Relaxed point defects in RbNbP2O8 (C2/m)

Each is one defect in a periodic cell, named by the atoms that it adds and removes. Nearby atoms may have rearranged, and its site needn't be the most stable one. Unless it was free, the lattice is the bulk crystal's, which may come from another functional.

Nb in place of one O atom (Nb5O31P8Rb4, charge +3), loosely relaxed in r2SCAN:
48
Lattice="-0.5088 5.2532 8.3846 0.5088 5.2532 -8.3846 -8.6395 5.2532 0.0093" pbc="T T T"
O -7.699 9.219 -5.708
O -3.713 9.214 -5.629
Nb -5.725 10.181 -5.309
O -3.525 6.283 -5.248
O -1.219 5.396 -5.064
O -5.834 7.983 -5.035
Nb -3.994 7.704 -4.096
Nb -8.211 10.398 -3.95
O -2.314 7.907 -3.314
O -4.711 9.485 -3.216
O -0.169 3.657 -2.987
O -0.164 6.743 -3.013
P -5.589 10.78 -3.046
O -4.811 6.685 -2.689
P -1.008 2.485 -2.35
P -5.47 5.29 -2.375
P -1.032 7.84 -2.374
O -6.84 10.561 -2.222
O -5.851 5.136 -0.969
O -1.418 7.644 -0.977
O -1.32 2.691 -0.935
Rb -4.173 2.663 -0.007
Rb -4.207 7.951 0.05
Rb -0.158 10.489 0.012
Rb -0.148 5.191 0.088
O -7.241 12.826 1.003
O -7.08 8.168 1.101
O -2.912 10.653 1.05
O -2.919 5.482 1.176
P -7.614 13.018 2.406
P -7.379 7.991 2.524
P -3.01 10.477 2.503
P -3.319 5.271 2.567
O -7.652 6.43 2.837
O -3.622 9.105 2.918
O -8.492 11.927 3.032
O -4.441 6.3 3.081
O -8.549 8.848 3.076
O -6.204 8.281 3.496
O -2.185 5.215 3.604
Nb -0.3 5.158 4.285
Nb -4.477 8.074 4.342
O -7.101 10.412 4.949
O -2.765 7.68 5.113
O -4.863 9.527 5.546
O -0.812 3.907 5.711
O -0.7 6.486 5.703
O -5.259 6.742 5.748

Nb in place of one O atom (Nb5O31P8Rb4, charge +2, atomic moments summing to 0.9 μB), loosely relaxed in r2SCAN:
48
Lattice="-0.5088 5.2532 8.3846 0.5088 5.2532 -8.3846 -8.6395 5.2532 0.0093" pbc="T T T"
O -7.714 9.206 -5.825
O -3.727 9.25 -5.48
Nb -5.769 10.244 -5.54
O -3.589 6.319 -5.24
O -1.231 5.515 -5.099
O -5.87 8.067 -4.886
Nb -8.138 10.48 -4.053
Nb -4.007 7.734 -3.99
O -2.225 7.756 -3.375
P -5.428 10.46 -3.165
O -0.292 3.741 -3.122
O 0.023 6.809 -2.987
O -4.462 9.294 -2.751
O -4.769 6.579 -2.632
P -1.025 2.587 -2.398
P -0.979 7.825 -2.409
O -6.771 10.316 -2.427
P -5.514 5.241 -2.313
O -1.268 2.803 -0.965
O -1.368 7.629 -1.008
O -5.943 5.135 -0.912
Rb -4.162 2.595 -0.002
Rb -0.058 5.24 0.042
Rb -0.282 10.588 0.002
Rb -4.181 7.968 0.077
O -7.073 8.258 1.087
O -3.006 10.597 1.087
O -7.021 12.766 1.095
O -2.926 5.318 1.164
P -7.544 13.03 2.443
P -7.434 8.054 2.496
P -3.335 5.269 2.572
P -3.062 10.517 2.56
O -7.804 6.537 2.77
O -4.442 6.363 2.94
O -8.576 8.96 3.034
O -8.464 11.946 3.017
O -3.622 9.145 3.052
O -6.254 8.285 3.485
O -2.202 5.322 3.608
Nb -0.323 5.222 4.292
Nb -4.548 8.015 4.367
O -7.136 10.415 4.993
O -2.846 7.644 5.184
O -5.274 6.57 5.593
O -0.883 3.962 5.692
O -0.696 6.581 5.676
O -4.979 9.396 5.66

P in place of one O atom (Nb4O31P9Rb4, charge +1), loosely relaxed in r2SCAN:
48
Lattice="-0.5088 5.2532 8.3846 0.5088 5.2532 -8.3846 -8.6395 5.2532 0.0093" pbc="T T T"
O -3.889 6.501 -5.562
O 0.319 6.792 -5.605
O -8.205 8.955 -5.476
O -3.547 9.262 -5.465
O -1.833 5.257 -5.052
O -6.004 8.076 -4.67
P -6.129 10.758 -4.614
Nb -0.048 5.226 -4.302
Nb -4.068 7.882 -4.134
O -2.217 7.842 -3.533
O -0.225 6.563 -2.853
O -0.06 3.917 -2.789
O -4.425 6.459 -2.785
O -4.463 9.258 -2.723
P -5.283 10.578 -2.59
P -1.046 7.838 -2.496
P -0.952 2.698 -2.438
P -5.329 5.271 -2.367
O -6.098 10.655 -1.372
O -1.433 2.681 -1.053
O -1.474 7.866 -1.089
O -5.659 5.249 -0.935
Rb -4.343 2.703 0.045
Rb -4.275 7.779 0.038
Rb -8.633 10.569 0.039
Rb -8.596 15.7 0.006
O -3.248 10.489 0.945
O -2.829 5.241 1.085
O -7.052 7.672 1.189
O -7.079 13.291 1.214
P -3.583 10.514 2.374
P -3.181 5.226 2.512
P -7.648 7.759 2.525
P -7.592 13.158 2.585
O -4.399 9.258 2.842
O -3.96 6.512 2.946
O -8.276 11.799 2.856
O -8.071 9.157 2.954
O -1.959 5.172 3.474
O -6.556 7.284 3.696
Nb -4.408 7.9 4.28
Nb -8.81 10.497 4.253
O -2.633 8.078 4.875
O -7.064 10.611 5.082
O -0.656 3.792 5.508
O -0.717 6.672 5.521
O -5.105 9.23 5.546
O -4.77 6.515 5.659

P in place of one O atom (Nb4O31P9Rb4, charge +3), loosely relaxed in r2SCAN:
48
Lattice="-0.5088 5.2532 8.3846 0.5088 5.2532 -8.3846 -8.6395 5.2532 0.0093" pbc="T T T"
Rb 0.402 5.323 -8.287
P -5.205 9.972 -5.686
O -3.67 6.56 -5.634
O -5.66 8.355 -5.401
O -7.882 9.328 -5.398
O -3.601 9.459 -5.433
O -8.081 12.102 -5.133
O -1.716 5.292 -4.795
Nb 0.038 5.352 -3.985
Nb -3.957 7.635 -4.041
O -2.227 7.983 -3.507
P -5.354 10.399 -3.482
O -6.766 10.709 -3.065
O -4.883 9.022 -2.938
O -0.188 3.801 -2.806
O -4.379 6.266 -2.845
O -0.54 6.546 -2.509
P -1.074 2.603 -2.365
P -1.142 7.955 -2.309
P -5.248 5.068 -2.205
O -1.554 2.709 -0.986
O -1.759 8.217 -1.016
O -5.402 5.224 -0.761
Rb -4.136 2.548 0.02
Rb -4.419 7.884 0.089
Rb -8.592 10.327 0.094
O -7.75 13.066 1.041
O -2.592 5.119 1.113
O -2.864 10.439 1.097
O -7.307 7.709 1.219
P -2.982 5.367 2.495
P -3.323 10.515 2.482
P -7.742 13.269 2.488
O -3.867 6.612 2.732
P -7.581 7.889 2.652
O -4.266 9.364 2.924
O -8.147 9.291 2.998
O -8.123 12.085 3.366
O -1.924 5.276 3.586
O -6.316 7.707 3.56
Nb -4.48 7.896 4.199
Nb -8.756 10.51 4.443
O -2.702 7.857 4.918
O -4.874 6.215 5.332
O -7.032 10.418 5.329
O -0.624 3.737 5.582
O -5.004 9.059 5.719
O -0.772 6.564 5.758

P in place of one O atom (Nb4O31P9Rb4, charge -1), loosely relaxed in r2SCAN:
48
Lattice="-0.5088 5.2532 8.3846 0.5088 5.2532 -8.3846 -8.6395 5.2532 0.0093" pbc="T T T"
P -0.192 7.099 -5.877
O -3.524 9.131 -5.656
O -7.695 9.311 -5.742
O -3.629 6.358 -5.415
O -1.677 4.934 -4.865
O -5.883 7.842 -4.874
Nb 0.203 5.351 -4.34
Nb -4.061 7.86 -4.19
O -6.612 10.638 -3.594
O -2.253 7.907 -3.472
O -0.137 3.695 -3.017
O -4.546 9.381 -3.013
O -0.369 6.473 -2.694
O -4.512 6.568 -2.713
P -1.104 2.648 -2.495
P -1.026 7.847 -2.508
P -5.495 10.521 -2.53
P -5.36 5.311 -2.379
O -1.549 2.817 -1.094
O -1.413 8.118 -1.106
O -5.945 10.316 -1.143
O -5.672 5.187 -0.942
Rb -0.032 5.218 -0.071
Rb -8.536 15.646 -0.07
Rb -4.235 7.937 -0.034
Rb -4.264 13.054 0.042
O -2.865 5.395 1.081
O -6.901 8.048 1.06
O -2.937 10.448 1.08
O -7.185 12.846 1.128
P -7.514 8.15 2.406
P -3.253 5.198 2.49
P -3.331 10.361 2.501
P -7.594 13.166 2.512
O -7.95 9.625 2.744
O -4.262 9.142 2.76
O -4.178 6.326 3.025
O -8.634 12.167 3.1
O -2.039 5.138 3.462
O -6.492 7.824 3.554
Nb -4.646 7.839 4.227
Nb -8.887 10.579 4.245
O -2.834 7.858 4.903
O -7.13 10.706 5.116
O -0.558 3.69 5.332
O -5.08 9.348 5.462
O -0.948 6.495 5.687
O -5.181 6.576 5.689

P in place of one O atom (Nb4O31P9Rb4, charge -3), loosely relaxed in r2SCAN:
48
Lattice="-0.5088 5.2532 8.3846 0.5088 5.2532 -8.3846 -8.6395 5.2532 0.0093" pbc="T T T"
Rb -3.89 7.9 -8.232
O -7.898 11.794 -5.76
O -8.051 8.914 -5.576
O -3.623 6.563 -5.514
O -5.853 7.633 -5.329
O -1.643 5.191 -4.84
Nb -8.344 10.44 -4.242
Nb -4.231 8.109 -4.14
P -6.072 9.764 -3.725
O -2.229 7.758 -3.626
O -0.018 6.752 -3.046
O -0.392 3.981 -2.673
O -4.769 6.696 -2.724
P -1.103 7.806 -2.601
P -1.147 2.668 -2.488
O -3.71 9.505 -2.506
P -5.464 5.36 -2.445
P -4.87 10.505 -2.195
O -1.489 7.581 -1.185
O -1.648 2.497 -1.1
O -5.95 5.263 -1.045
O -5.392 10.459 -0.8
Rb 0.002 5.216 -0.066
Rb -0.182 10.431 -0.041
Rb -4.213 7.896 0.077
O -7.469 13.093 0.821
O -2.756 5.476 1.101
O -2.861 10.528 1.119
O -7.068 8.086 1.168
P -7.683 12.989 2.291
P -3.286 5.357 2.483
P -7.621 7.857 2.525
P -3.312 10.577 2.542
O -4.037 4.043 2.699
O -8.472 11.707 2.669
O -4.219 6.533 2.847
O -4.223 9.326 2.836
O -8.596 8.987 2.948
O -2.168 5.365 3.567
O -6.527 7.841 3.644
Nb -0.332 5.248 4.211
Nb -4.641 7.975 4.239
O -2.765 7.912 4.81
O -7.125 10.49 4.889
O -0.697 6.76 5.5
O -0.885 3.931 5.629
O -5.013 9.446 5.594
O -4.935 6.699 5.824

P in place of one O atom (Nb4O31P9Rb4, charge +2, atomic moments summing to 0.9 μB), loosely relaxed in r2SCAN:
48
Lattice="-0.5088 5.2532 8.3846 0.5088 5.2532 -8.3846 -8.6395 5.2532 0.0093" pbc="T T T"
Rb 0.42 5.327 -8.283
O -3.807 6.444 -5.602
P -5.166 9.986 -5.624
O -7.947 9.312 -5.476
O -3.565 9.401 -5.519
O -5.696 8.376 -5.339
O -8.112 12.104 -5.218
O -1.75 5.289 -4.827
Nb 0.016 5.351 -4.049
Nb -3.933 7.681 -4.035
O -2.201 8.087 -3.462
P -5.331 10.355 -3.41
O -6.786 10.692 -3.168
O -0.208 3.807 -2.849
O -4.932 9.026 -2.772
O -4.371 6.331 -2.658
O -0.524 6.558 -2.572
P -1.073 2.603 -2.386
P -1.102 7.975 -2.321
P -5.226 5.13 -2.196
O -1.539 2.726 -0.998
O -1.635 8.195 -0.979
O -5.517 5.109 -0.758
Rb -4.156 2.55 0.036
Rb -4.342 7.81 0.075
Rb -8.568 10.363 0.054
O -7.655 13.056 1.018
O -2.541 5.207 1.127
O -2.91 10.478 1.083
O -7.261 7.743 1.205
P -2.976 5.357 2.513
P -3.392 10.493 2.469
P -7.723 13.281 2.464
P -7.583 7.896 2.633
O -3.939 6.533 2.791
O -4.223 9.242 2.86
O -8.164 9.296 2.968
O -8.161 12.095 3.318
O -1.929 5.27 3.61
O -6.356 7.711 3.585
Nb -4.516 7.889 4.244
Nb -8.719 10.523 4.435
O -2.712 7.814 4.921
O -6.989 10.465 5.266
O -4.935 6.24 5.426
O -0.554 3.748 5.592
O -4.984 9.109 5.695
O -0.749 6.573 5.762

P in place of one O atom (Nb4O31P9Rb4, charge +4, atomic moments summing to 0.7 μB), loosely relaxed in r2SCAN:
48
Lattice="-0.5088 5.2532 8.3846 0.5088 5.2532 -8.3846 -8.6395 5.2532 0.0093" pbc="T T T"
Rb 0.346 5.354 -8.314
O -3.717 6.556 -5.616
P -5.133 9.921 -5.61
O -5.65 8.393 -5.486
O -7.883 9.358 -5.443
O -8.09 12.113 -5.123
O -1.752 5.297 -4.816
Nb -0.006 5.358 -4.018
Nb -3.962 7.57 -3.999
O -2.247 7.992 -3.51
P -5.356 10.408 -3.337
O -6.772 10.725 -3.061
O -0.177 3.8 -2.854
O -4.929 8.994 -2.934
O -4.346 6.237 -2.771
O -0.553 6.547 -2.532
P -1.056 2.606 -2.384
P -1.132 7.964 -2.316
P -5.259 5.039 -2.155
O -1.515 2.721 -0.999
O -1.747 8.23 -1.026
O -5.434 5.187 -0.713
Rb -4.082 2.519 0.009
Rb -4.405 7.884 0.087
Rb -8.571 10.312 0.08
O -7.772 13.069 1.002
O -2.599 5.18 1.073
O -2.93 10.44 1.08
O -7.228 7.643 1.263
P -7.782 13.285 2.445
P -2.951 5.425 2.463
P -3.366 10.514 2.468
O -3.905 6.612 2.734
P -7.557 7.877 2.68
O -4.092 4.208 2.895
O -4.306 9.367 2.935
O -8.111 9.291 2.985
O -8.094 12.115 3.36
O -1.907 5.308 3.551
O -6.328 7.685 3.636
Nb -4.482 7.918 4.21
Nb -8.729 10.517 4.432
O -2.708 7.858 4.917
O -7.015 10.428 5.34
O -4.836 6.186 5.379
O -0.628 3.741 5.543
O -0.765 6.564 5.728
O -5.009 9.038 5.755

P in place of one O atom (Nb4O31P9Rb4, charge -2, atomic moments summing to 1 μB), loosely relaxed in r2SCAN:
48
Lattice="-0.5088 5.2532 8.3846 0.5088 5.2532 -8.3846 -8.6395 5.2532 0.0093" pbc="T T T"
Rb -3.894 7.913 -8.233
O -7.88 11.79 -5.753
O -3.539 9.295 -5.675
O -3.639 6.556 -5.501
O -8.058 8.905 -5.537
O -5.862 7.628 -5.306
O -1.641 5.202 -4.849
Nb -8.363 10.445 -4.245
Nb -4.234 8.11 -4.133
P -6.078 9.757 -3.709
O -2.23 7.755 -3.632
O -0.02 6.749 -3.06
O -0.39 3.987 -2.672
O -4.756 6.68 -2.737
P -1.108 7.804 -2.605
P -1.142 2.671 -2.499
O -3.706 9.505 -2.529
P -5.463 5.353 -2.445
P -4.857 10.514 -2.205
O -1.481 7.588 -1.189
O -1.635 2.463 -1.117
O -5.926 5.244 -1.042
O -5.365 10.492 -0.809
Rb -0.002 5.229 -0.063
Rb -0.186 10.415 -0.037
Rb -4.215 7.897 0.064
O -7.485 13.096 0.842
O -2.784 5.489 1.107
O -2.88 10.523 1.117
O -7.077 8.111 1.173
P -7.686 12.985 2.308
P -3.292 5.35 2.491
P -7.615 7.859 2.527
P -3.318 10.586 2.537
O -8.476 11.697 2.688
O -4.224 6.525 2.896
O -4.22 9.323 2.86
O -8.596 8.983 2.981
O -2.162 5.355 3.562
O -6.51 7.847 3.638
Nb -0.332 5.245 4.213
Nb -4.633 7.98 4.23
O -2.761 7.934 4.799
O -7.138 10.49 4.904
O -0.689 6.766 5.451
O -0.885 3.933 5.607
O -5.021 9.433 5.559
O -4.908 6.701 5.778
